Relaxed structures: Fm-3m Na2O(111) on Fm-3m CaF2(111)

7 cells of Na2O(111) on 7 of CaF2(111), with [1-32] along [2-31]; the film is strained by −0.6% and −0.6% in the plane and +0.6% along its normal. The learned potential PET-MAD placed the film on the substrate, for up to three pairs of terminations. DFT then relaxed up to 6 Å on each side of the interface, with the rest of the substrate held and the rest of the film rigid, and the same atoms of each slab alone.

The interface (42 Ca, 84 F, 84 Na and 42 O atoms), relaxed in r2SCAN+rVV10:
252
Lattice="-1.9187 9.9698 0 -7.6747 -6.6465 0 0 0 50.4" pbc="T T F"
F -5.752 -3.321 6.643
F -7.67 0.002 6.643
F -3.833 0.002 6.643
F -9.589 3.325 6.643
F -5.752 3.325 6.643
F -1.914 3.325 6.643
F -3.833 6.649 6.643
Ca -7.673 -2.217 7.452
Ca -3.835 -2.217 7.452
Ca -5.754 1.106 7.452
Ca -1.917 1.106 7.452
Ca -7.673 4.429 7.452
Ca -3.835 4.429 7.452
Ca -1.917 7.753 7.452
F -7.67 -4.431 8.242
F -5.752 -1.108 8.242
F -1.914 -1.108 8.242
F -7.67 2.216 8.242
F -3.833 2.216 8.242
F -5.752 5.539 8.242
F -1.914 5.539 8.242
F -7.674 -2.216 9.784
F -3.837 -2.216 9.784
F -5.756 1.107 9.784
F -1.918 1.107 9.784
F -7.674 4.431 9.784
F -3.837 4.43 9.784
F -1.918 7.754 9.784
Ca -7.678 -4.432 10.568
Ca -5.76 -1.108 10.568
Ca -1.922 -1.108 10.568
Ca -7.678 2.215 10.568
Ca -3.841 2.215 10.568
Ca -5.76 5.538 10.568
Ca -1.922 5.538 10.568
F -5.756 -3.325 11.357
F -7.675 -0.002 11.357
F -3.837 -0.002 11.357
F -5.756 3.322 11.357
F -1.919 3.322 11.357
F -3.837 6.645 11.357
F -1.919 9.968 11.357
F -7.675 -4.431 12.928
F -5.756 -1.108 12.928
F -1.919 -1.108 12.928
F -7.675 2.216 12.928
F -3.837 2.216 12.928
F -5.756 5.539 12.928
F -1.919 5.539 12.928
Ca -5.756 -3.323 13.711
Ca -7.675 0 13.711
Ca -3.837 0 13.711
Ca 0 0 13.711
Ca -5.756 3.323 13.711
Ca -1.919 3.323 13.711
Ca -3.837 6.646 13.711
F -7.675 -2.216 14.495
F -3.837 -2.216 14.495
F -5.756 1.108 14.495
F -1.919 1.108 14.495
F -7.675 4.431 14.495
F -3.837 4.431 14.495
F -1.919 7.754 14.495
F -5.756 -3.323 16.061
F -7.675 0 16.061
F -3.837 0 16.061
F 0 0 16.061
F -5.756 3.323 16.061
F -1.919 3.323 16.061
F -3.837 6.646 16.061
Ca -7.675 -2.216 16.844
Ca -3.837 -2.216 16.844
Ca -5.756 1.108 16.844
Ca -1.919 1.108 16.844
Ca -7.675 4.431 16.844
Ca -3.837 4.431 16.844
Ca -1.919 7.754 16.844
F -7.675 -4.431 17.628
F -5.756 -1.108 17.628
F -1.919 -1.108 17.628
F -7.675 2.216 17.628
F -3.837 2.216 17.628
F -5.756 5.539 17.628
F -1.919 5.539 17.628
F -7.679 -2.218 19.194
F -3.837 -2.216 19.192
F -5.758 1.107 19.192
F -1.919 1.113 19.194
F -7.674 4.43 19.192
F -3.833 4.429 19.194
F -1.918 7.756 19.192
Ca -7.678 -4.425 19.98
Ca -5.759 -1.11 19.971
Ca -1.92 -1.105 19.971
Ca -7.675 2.215 19.969
Ca -3.83 2.215 19.979
Ca -5.752 5.538 19.971
Ca -1.922 5.533 19.981
F -7.674 -6.638 20.756
F -5.753 -3.334 20.757
F -7.683 -0.005 20.757
F -3.847 0.002 20.756
F -5.749 3.318 20.756
F -1.919 3.324 20.79
F -3.829 6.654 20.757
F -7.667 -4.429 22.326
F -5.767 -1.133 22.293
F -1.934 -1.085 22.293
F -7.676 2.214 22.295
F -3.841 2.205 22.325
F -5.726 5.541 22.292
F -1.924 5.547 22.328
Ca -7.664 -6.611 23.076
Ca -5.734 -3.324 23.091
Ca -7.711 -0.007 23.079
Ca -3.85 -0.018 23.091
Ca -5.732 3.295 23.073
Ca -3.845 6.663 23.094
Ca -1.917 3.322 23.166
F -7.666 -2.253 23.909
F -3.834 -2.217 23.891
F -5.804 1.035 23.864
F -1.958 1.121 23.913
F -7.592 4.428 23.855
F -3.806 4.451 23.908
F -1.958 7.832 23.869
Na -7.383 -3.612 26.208
Na -3.8 -2.236 26.219
Na -3.189 1.549 26.205
Na -2.737 5.32 26.209
Na -6.709 0.179 26.264
Na -6.347 4 26.277
Na -2.165 9.043 26.264
O -5.97 -1.912 27.045
O -2.427 -0.521 27.048
O -1.879 3.302 26.977
O -4.913 5.69 27.049
O -8.976 0.416 27.062
O -5.422 1.917 27.067
O -8.5 4.244 27.066
Na -8.172 -1.599 27.811
Na -1.055 1.23 27.814
Na -4.078 3.621 27.813
Na -5.192 -3.953 27.858
Na -4.586 -0.172 27.857
Na -7.634 2.192 27.855
Na -3.534 7.385 27.858
Na -5.99 -1.91 29.434
Na -2.416 -0.502 29.435
Na -8.998 0.44 29.435
Na -5.433 1.887 29.437
Na -1.878 3.301 29.403
Na -8.469 4.25 29.436
Na -4.903 5.668 29.434
O -5.173 -3.977 30.235
O -8.181 -1.611 30.225
O -4.615 -0.177 30.235
O -1.061 1.246 30.226
O -7.634 2.193 30.236
O -4.066 3.621 30.226
O -3.521 7.41 30.235
Na -7.366 -3.661 31.028
Na -3.797 -2.238 31.031
Na -6.81 0.138 31.03
Na -3.244 1.565 31.028
Na -6.266 3.935 31.03
Na -2.698 5.352 31.028
Na -2.151 9.153 31.03
Na -5.167 -3.979 32.62
Na -8.182 -1.605 32.62
Na -4.619 -0.181 32.62
Na -1.056 1.244 32.62
Na -7.634 2.193 32.62
Na -4.071 3.617 32.62
Na -3.523 7.415 32.62
O -7.36 -3.662 33.413
O -3.797 -2.238 33.413
O -6.812 0.136 33.413
O -3.249 1.56 33.413
O -6.264 3.934 33.413
O -2.7 5.358 33.413
O -2.152 9.156 33.413
Na -5.99 -1.921 34.207
Na -2.426 -0.497 34.207
Na -9.005 0.452 34.207
Na -5.441 1.877 34.207
Na -1.878 3.301 34.207
Na -8.457 4.251 34.207
Na -4.893 5.675 34.207
Na -7.36 -3.662 35.792
Na -3.797 -2.238 35.792
Na -6.812 0.136 35.792
Na -3.249 1.56 35.792
Na -6.264 3.934 35.792
Na -2.7 5.358 35.792
Na -2.152 9.156 35.792
O -5.99 -1.921 36.585
O -2.426 -0.497 36.585
O -9.005 0.453 36.585
O -5.441 1.877 36.585
O -1.878 3.301 36.585
O -8.457 4.251 36.585
O -4.893 5.675 36.585
Na -5.167 -3.979 37.379
Na -8.182 -1.605 37.379
Na -4.619 -0.181 37.379
Na -1.056 1.244 37.379
Na -7.634 2.193 37.379
Na -4.071 3.618 37.379
Na -3.523 7.416 37.379
Na -5.99 -1.921 38.964
Na -2.426 -0.497 38.964
Na -9.005 0.452 38.964
Na -5.441 1.877 38.964
Na -1.878 3.301 38.964
Na -8.457 4.25 38.964
Na -4.893 5.675 38.964
O -5.165 -3.976 39.754
O -8.18 -1.602 39.754
O -4.617 -0.178 39.754
O -1.054 1.246 39.754
O -7.632 2.196 39.754
O -4.069 3.62 39.754
O -3.521 7.418 39.754
Na -7.359 -3.663 40.541
Na -3.795 -2.239 40.541
Na -6.81 0.135 40.541
Na -3.247 1.56 40.541
Na -6.262 3.933 40.541
Na -2.699 5.357 40.541
Na -2.151 9.155 40.541
Na -5.165 -3.974 42.119
Na -8.18 -1.6 42.119
Na -4.617 -0.176 42.119
Na -1.054 1.249 42.119
Na -7.632 2.198 42.119
Na -4.069 3.622 42.119
Na -3.521 7.42 42.119
O -7.359 -3.658 42.93
O -3.796 -2.233 42.93
O -6.811 0.14 42.93
O -3.247 1.564 42.93
O -6.262 3.938 42.93
O -2.699 5.362 42.93
O -2.151 9.161 42.93
Na -5.986 -1.918 43.761
Na -2.422 -0.494 43.761
Na -9.001 0.456 43.761
Na -5.437 1.88 43.761
Na -1.874 3.304 43.761
Na -8.452 4.254 43.761
Na -4.889 5.678 43.761

The strained slab of Fm-3m Na2O(111) alone (84 Na and 42 O atoms), relaxed in r2SCAN+rVV10:
126
Lattice="-1.9187 9.9698 0 -7.6747 -6.6465 0 0 0 30.72" pbc="T T F"
Na -7.353 -3.668 6.595
Na -3.79 -2.243 6.595
Na -6.805 0.13 6.595
Na -3.242 1.555 6.595
Na -6.257 3.928 6.594
Na -2.693 5.353 6.594
Na -2.146 9.15 6.595
O -5.983 -1.927 7.416
O -2.42 -0.503 7.417
O -8.998 0.447 7.416
O -5.435 1.871 7.416
O -1.871 3.295 7.416
O -8.45 4.245 7.416
O -4.887 5.669 7.416
Na -5.161 -3.984 8.211
Na -8.176 -1.61 8.212
Na -4.612 -0.186 8.212
Na -1.05 1.238 8.212
Na -7.628 2.188 8.211
Na -4.064 3.612 8.212
Na -3.517 7.41 8.212
Na -5.984 -1.927 9.795
Na -2.421 -0.503 9.797
Na -8.999 0.447 9.796
Na -5.437 1.871 9.795
Na -1.873 3.295 9.796
Na -8.451 4.245 9.796
Na -4.888 5.669 9.795
O -5.162 -3.984 10.597
O -8.177 -1.61 10.597
O -4.614 -0.186 10.597
O -1.05 1.238 10.597
O -7.629 2.188 10.597
O -4.066 3.612 10.597
O -3.517 7.41 10.597
Na -7.355 -3.667 11.393
Na -3.792 -2.243 11.392
Na -6.806 0.131 11.393
Na -3.244 1.555 11.392
Na -6.258 3.929 11.393
Na -2.696 5.353 11.393
Na -2.147 9.151 11.392
Na -5.163 -3.983 12.976
Na -8.178 -1.609 12.976
Na -4.615 -0.185 12.976
Na -1.051 1.239 12.976
Na -7.63 2.189 12.976
Na -4.066 3.613 12.976
Na -3.518 7.411 12.976
O -7.356 -3.666 13.769
O -3.792 -2.242 13.769
O -6.807 0.132 13.769
O -3.244 1.556 13.769
O -6.259 3.93 13.769
O -2.696 5.354 13.769
O -2.148 9.152 13.769
Na -5.985 -1.925 14.563
Na -2.422 -0.501 14.563
Na -9 0.448 14.563
Na -5.437 1.873 14.563
Na -1.874 3.297 14.563
Na -8.452 4.246 14.563
Na -4.889 5.67 14.563
Na -7.356 -3.666 16.148
Na -3.792 -2.242 16.148
Na -6.807 0.132 16.148
Na -3.244 1.556 16.148
Na -6.259 3.93 16.148
Na -2.696 5.354 16.148
Na -2.148 9.152 16.148
O -5.985 -1.925 16.941
O -2.422 -0.501 16.941
O -9 0.448 16.941
O -5.437 1.873 16.941
O -1.874 3.297 16.941
O -8.452 4.246 16.941
O -4.889 5.67 16.941
Na -5.163 -3.983 17.735
Na -8.178 -1.609 17.735
Na -4.615 -0.185 17.735
Na -1.051 1.24 17.735
Na -7.63 2.189 17.735
Na -4.066 3.613 17.735
Na -3.518 7.411 17.735
Na -5.985 -1.926 19.32
Na -2.422 -0.501 19.32
Na -9 0.448 19.32
Na -5.437 1.872 19.32
Na -1.874 3.297 19.32
Na -8.452 4.246 19.32
Na -4.889 5.67 19.32
O -5.161 -3.98 20.11
O -8.176 -1.606 20.11
O -4.613 -0.182 20.11
O -1.049 1.242 20.11
O -7.628 2.192 20.11
O -4.064 3.616 20.11
O -3.516 7.414 20.11
Na -7.354 -3.667 20.897
Na -3.791 -2.243 20.897
Na -6.806 0.131 20.897
Na -3.243 1.555 20.897
Na -6.258 3.929 20.897
Na -2.694 5.353 20.897
Na -2.146 9.151 20.897
Na -5.161 -3.978 22.476
Na -8.176 -1.604 22.476
Na -4.612 -0.18 22.476
Na -1.049 1.244 22.476
Na -7.628 2.194 22.476
Na -4.064 3.618 22.476
Na -3.516 7.416 22.476
O -7.354 -3.662 23.286
O -3.791 -2.238 23.286
O -6.806 0.136 23.286
O -3.243 1.56 23.286
O -6.258 3.934 23.286
O -2.695 5.358 23.286
O -2.146 9.156 23.286
Na -5.981 -1.922 24.117
Na -2.418 -0.498 24.117
Na -8.996 0.452 24.117
Na -5.433 1.876 24.117
Na -1.869 3.3 24.117
Na -8.448 4.25 24.117
Na -4.885 5.674 24.117
